Relaxed structures: Pm-3m PrCd(100) on Fd-3m ZnGa2O4(100)

5 cells of PrCd(100) on 2 of ZnGa2O4(100), with [02-1] along [001]; the film is strained by −3.3% and −3.3% in the plane and +6.3% along its normal. The learned potential PET-MAD placed the film on the substrate, for up to three pairs of terminations. DFT then relaxed up to 6 Å on each side of the interface, with the rest of the substrate held and the rest of the film rigid, and the same atoms of each slab alone.

The interface (15 Cd, 36 Ga, 72 O, 15 Pr and 18 Zn atoms), relaxed in r2SCAN+rVV10:
156
Lattice="5.8848 5.8848 0 -5.8848 5.8848 0 0 0 44.8" pbc="T T F"
O 1.332 3.342 6.884
O 1.332 9.227 6.884
O -1.476 5.254 7.272
O 4.409 5.254 7.272
Ga -0.07 4.226 7.355
Ga -0.07 10.111 7.355
Zn 2.412 2.984 8.351
Zn 2.412 8.868 8.351
Ga -1.542 5.882 9.073
Ga 4.343 5.882 9.073
O -0.055 1.241 9.201
O -0.055 7.126 9.201
O 0.041 4.487 9.288
O -3.038 7.221 9.29
O 2.846 7.221 9.29
O 0.041 10.371 9.288
O -3.064 4.586 9.427
O 2.821 4.586 9.427
Ga -4.55 5.909 9.517
Ga 1.335 5.909 9.517
Zn -0.014 2.815 10.354
Zn -0.014 8.7 10.354
O -1.639 5.894 11.233
O 4.246 5.894 11.233
Ga -2.931 4.426 11.386
Ga 2.954 4.426 11.386
O -4.287 5.915 11.396
O 1.597 5.915 11.396
Ga -2.916 7.355 11.385
Ga 2.969 7.355 11.385
O -1.614 2.94 11.469
O 1.618 2.926 11.47
O -1.614 8.825 11.469
O 1.618 8.811 11.47
Zn -0.081 5.884 12.43
Zn 5.804 5.884 12.43
O -2.942 4.279 13.364
O 2.942 4.279 13.364
O -2.942 7.49 13.364
O 2.942 7.49 13.364
Ga -1.471 2.942 13.459
Ga 1.471 2.942 13.459
Ga -1.471 8.827 13.459
Ga 1.471 8.827 13.459
O 0 1.605 13.554
O 0 4.279 13.554
O 0 7.49 13.554
O 0 10.164 13.554
Zn -2.942 5.885 14.5
Zn 2.942 5.885 14.5
O -1.337 2.942 15.445
O 1.337 2.942 15.445
O -1.337 8.827 15.445
O 1.337 8.827 15.445
Ga 0 1.471 15.54
Ga 0 4.414 15.54
Ga 0 7.356 15.54
Ga 0 10.298 15.54
O -4.548 5.885 15.635
O -1.337 5.885 15.635
O 1.337 5.885 15.635
O 4.548 5.885 15.635
Zn -2.942 2.942 16.58
Zn 2.942 2.942 16.58
O 0 1.337 17.526
O 0 4.548 17.526
O 0 7.222 17.526
O 0 10.433 17.526
Ga -4.414 5.885 17.621
Ga -1.471 5.885 17.621
Ga 1.471 5.885 17.621
Ga 4.414 5.885 17.621
O -2.942 4.548 17.715
O 2.942 4.548 17.715
O -2.942 7.222 17.715
O 2.942 7.222 17.715
Zn 0 2.942 18.661
Zn 0 8.827 18.661
O -4.279 5.885 19.606
O -1.605 5.885 19.606
O 1.605 5.885 19.606
O 4.279 5.885 19.606
Ga -2.942 4.414 19.701
Ga 2.942 4.414 19.701
Ga -2.942 7.356 19.701
Ga 2.942 7.356 19.701
O -1.605 2.942 19.796
O 1.605 2.942 19.796
O -1.605 8.827 19.796
O 1.606 8.827 19.796
Zn -0.005 5.827 20.734
Zn -0.001 11.714 20.721
O -2.95 4.305 21.705
O 2.938 4.252 21.685
O -2.946 7.481 21.7
O 2.938 7.503 21.666
O -0.014 1.596 21.782
Ga 1.461 2.937 21.776
Ga -1.48 2.983 21.775
O -0.015 7.474 21.801
Ga -1.471 8.82 21.788
Ga 1.473 8.833 21.769
O -0.002 4.261 21.919
O 0.004 10.14 21.899
Zn 2.844 5.883 22.761
Zn -2.985 5.904 22.907
Ga -0.08 1.353 23.663
O -1.333 2.851 23.741
Ga 0.032 7.237 23.706
O 1.344 8.752 23.742
O 1.312 2.849 23.77
O 4.508 5.782 23.848
O -1.279 8.727 23.811
O 1.291 5.869 23.929
Ga 0.076 10.265 23.925
Ga 0.062 4.373 24.016
O -4.632 5.938 24.042
O -1.346 5.885 24.07
Zn 2.922 3.036 24.863
Zn 3.031 8.706 24.965
Ga 3.767 5.349 25.65
O -0.051 4.174 25.914
O -0.139 10.417 25.902
O 4.314 7.099 26.166
Pr -1.803 5.609 26.405
O -3.104 7.751 26.516
Ga 1.663 9.768 26.7
Pr 0.629 0.782 26.979
Pr -1.059 8.857 27.524
Pr 1.478 4.106 27.559
Pr 2.824 7.467 27.926
Cd -0.01 6.328 29.358
Cd 1.438 10.216 29.425
Cd 4.131 5.193 29.606
Cd -0.714 2.908 29.657
Cd -3.14 7.488 29.765
Pr 1.639 4.192 31.512
Pr -2.026 5.125 31.523
Pr 0.34 0.58 31.603
Pr 2.643 7.616 31.609
Pr -0.763 8.725 31.616
Cd -0.807 2.891 33.605
Cd 3.9 5.245 33.605
Cd 0.37 6.422 33.605
Cd -3.161 7.599 33.605
Cd 1.547 9.953 33.605
Pr 0.367 0.53 35.699
Pr 1.544 4.061 35.699
Pr -1.987 5.238 35.699
Pr 2.721 7.591 35.699
Pr -0.81 8.768 35.699
Cd -0.808 2.884 37.688
Cd 3.9 5.238 37.688
Cd 0.369 6.415 37.688
Cd -3.162 7.592 37.688
Cd 1.546 9.946 37.688

The strained slab of Pm-3m PrCd(100) alone (15 Cd and 15 Pr atoms), relaxed in r2SCAN+rVV10:
30
Lattice="5.8848 5.8848 0 -5.8848 5.8848 0 0 0 24" pbc="T T F"
Pr 0.325 0.528 7.172
Pr 1.502 4.059 7.172
Pr -2.029 5.236 7.172
Pr 2.679 7.59 7.172
Pr -0.852 8.766 7.172
Cd -0.852 2.882 9.028
Cd 3.856 5.236 9.028
Cd 0.325 6.413 9.028
Cd -3.205 7.59 9.028
Cd 1.502 9.944 9.028
Pr 0.325 0.528 11.045
Pr 1.502 4.059 11.045
Pr -2.029 5.236 11.045
Pr 2.679 7.59 11.045
Pr -0.851 8.767 11.045
Cd -0.852 2.883 13.068
Cd 3.856 5.236 13.068
Cd 0.325 6.413 13.068
Cd -3.206 7.59 13.068
Cd 1.502 9.944 13.068
Pr 0.323 0.521 15.162
Pr 1.5 4.052 15.162
Pr -2.031 5.229 15.162
Pr 2.676 7.583 15.162
Pr -0.854 8.76 15.162
Cd -0.852 2.876 17.151
Cd 3.855 5.23 17.151
Cd 0.325 6.407 17.151
Cd -3.206 7.583 17.151
Cd 1.502 9.937 17.151

The interface (15 Cd, 36 Ga, 72 O, 15 Pr and 18 Zn atoms), relaxed in r2SCAN+rVV10:
156
Lattice="5.8848 5.8848 0 -5.8848 5.8848 0 0 0 44.8" pbc="T T F"
O 1.43 2.676 6.893
O -1.661 3.878 6.913
O 1.43 8.561 6.893
O -1.661 9.763 6.913
Ga -0.043 3.439 7.256
Ga -0.043 9.323 7.256
Zn -2.963 2.997 7.949
Zn 2.922 2.997 7.949
O 0.058 4.543 9.002
O 0.058 10.428 9.002
O -0.057 1.24 9.051
O -0.057 7.125 9.051
Ga -1.454 5.833 9.199
Ga 4.431 5.833 9.199
O -2.935 7.192 9.175
O 2.95 7.193 9.175
O -2.989 4.616 9.257
O 2.896 4.616 9.257
Ga -4.465 5.943 9.254
Ga 1.42 5.943 9.254
Zn 0.006 2.873 10.18
Zn 0.006 8.758 10.18
Ga -2.958 4.418 11.23
Ga 2.927 4.418 11.23
O -4.28 5.912 11.187
O -1.612 5.873 11.158
O 1.605 5.912 11.187
O 4.273 5.873 11.158
Ga -2.921 7.365 11.212
Ga 2.963 7.365 11.212
O -1.606 2.945 11.306
O 1.61 2.937 11.309
O -1.606 8.83 11.306
O 1.61 8.822 11.309
Zn -0.013 5.886 12.295
Zn 5.872 5.886 12.295
O -2.942 4.279 13.206
O 2.942 4.279 13.206
O -2.942 7.49 13.206
O 2.942 7.49 13.206
Ga -1.471 2.942 13.301
Ga 1.471 2.942 13.301
Ga -1.471 8.827 13.301
Ga 1.471 8.827 13.301
O 0 1.605 13.396
O 0 4.279 13.396
O 0 7.49 13.396
O 0 10.164 13.396
Zn -2.942 5.885 14.342
Zn 2.942 5.885 14.342
O -1.337 2.942 15.287
O 1.337 2.942 15.287
O -1.337 8.827 15.287
O 1.337 8.827 15.287
Ga 0 1.471 15.382
Ga 0 4.414 15.382
Ga 0 7.356 15.382
Ga 0 10.298 15.382
O -4.548 5.885 15.477
O -1.337 5.885 15.477
O 1.337 5.885 15.477
O 4.548 5.885 15.477
Zn -2.942 2.942 16.422
Zn 2.942 2.942 16.422
O 0 1.337 17.368
O 0 4.548 17.368
O 0 7.222 17.368
O 0 10.433 17.368
Ga -4.414 5.885 17.463
Ga -1.471 5.885 17.463
Ga 1.471 5.885 17.463
Ga 4.414 5.885 17.463
O -2.942 4.548 17.558
O 2.942 4.548 17.558
O -2.942 7.222 17.558
O 2.942 7.222 17.558
Zn 0 2.942 18.503
Zn 0 8.827 18.503
O -4.279 5.885 19.448
O -1.605 5.885 19.448
O 1.605 5.885 19.448
O 4.279 5.885 19.448
Ga -2.942 4.414 19.543
Ga 2.942 4.414 19.543
Ga -2.942 7.356 19.543
Ga 2.942 7.356 19.543
O -1.605 2.942 19.638
O 1.605 2.942 19.638
O -1.605 8.827 19.638
O 1.606 8.827 19.638
Zn 0.002 5.895 20.534
Zn 0.004 0.059 20.584
O -2.926 4.279 21.544
O 2.935 4.277 21.545
O 2.933 7.485 21.543
Ga -1.442 2.883 21.612
Ga 1.44 2.874 21.647
O -2.924 7.482 21.559
Ga -1.488 8.854 21.596
Ga 1.487 8.855 21.598
O -0.006 1.628 21.682
O -0.01 4.304 21.657
O -0.009 7.514 21.664
O -0.005 10.176 21.681
Zn -2.893 5.881 22.738
Zn 3.05 5.887 22.703
Ga -0.019 4.497 23.537
O -1.341 3.035 23.598
O 1.277 3.041 23.632
Ga -0.002 7.359 23.565
O -1.299 8.845 23.623
O 1.279 8.83 23.597
Ga -0.001 10.42 23.595
O -4.494 5.826 23.839
O 1.344 5.919 23.795
O -1.236 5.943 23.944
O 4.562 5.855 23.946
Ga -0.126 1.598 24.341
Zn 2.947 3.006 24.632
Zn 2.93 8.831 24.622
Ga 1.489 5.956 25.747
Ga -4.415 5.683 25.806
O -2.878 4.457 25.933
O 2.865 7.303 25.896
O -3.214 7.372 25.884
O 2.576 4.351 26.061
Pr 4.475 5.602 26.645
Pr -1.47 6.182 26.665
Pr 1.148 2.645 27.214
Pr 2.369 8.898 27.63
Pr 1.276 6.032 28.801
Cd -0.496 8.665 29.031
Cd -4.681 5.775 29.369
Cd -1.069 4.141 29.473
Cd 4.197 7.006 29.584
Cd 2.712 3.389 29.888
Pr -2.033 6.661 31.307
Pr 2.438 9.149 31.571
Pr 0.371 2.211 31.729
Pr -0.861 10.481 31.653
Pr 1.416 5.725 31.892
Cd 2.637 3.339 33.729
Cd -0.894 4.516 33.729
Cd -4.425 5.693 33.729
Cd 3.814 6.87 33.729
Cd 0.283 8.047 33.729
Pr 0.281 2.155 35.823
Pr -3.25 3.332 35.823
Pr 1.458 5.686 35.823
Pr -2.073 6.862 35.823
Pr -0.896 10.393 35.823
Cd 2.637 3.332 37.812
Cd -0.894 4.509 37.812
Cd -4.425 5.686 37.812
Cd 3.814 6.863 37.812
Cd 0.283 8.04 37.812
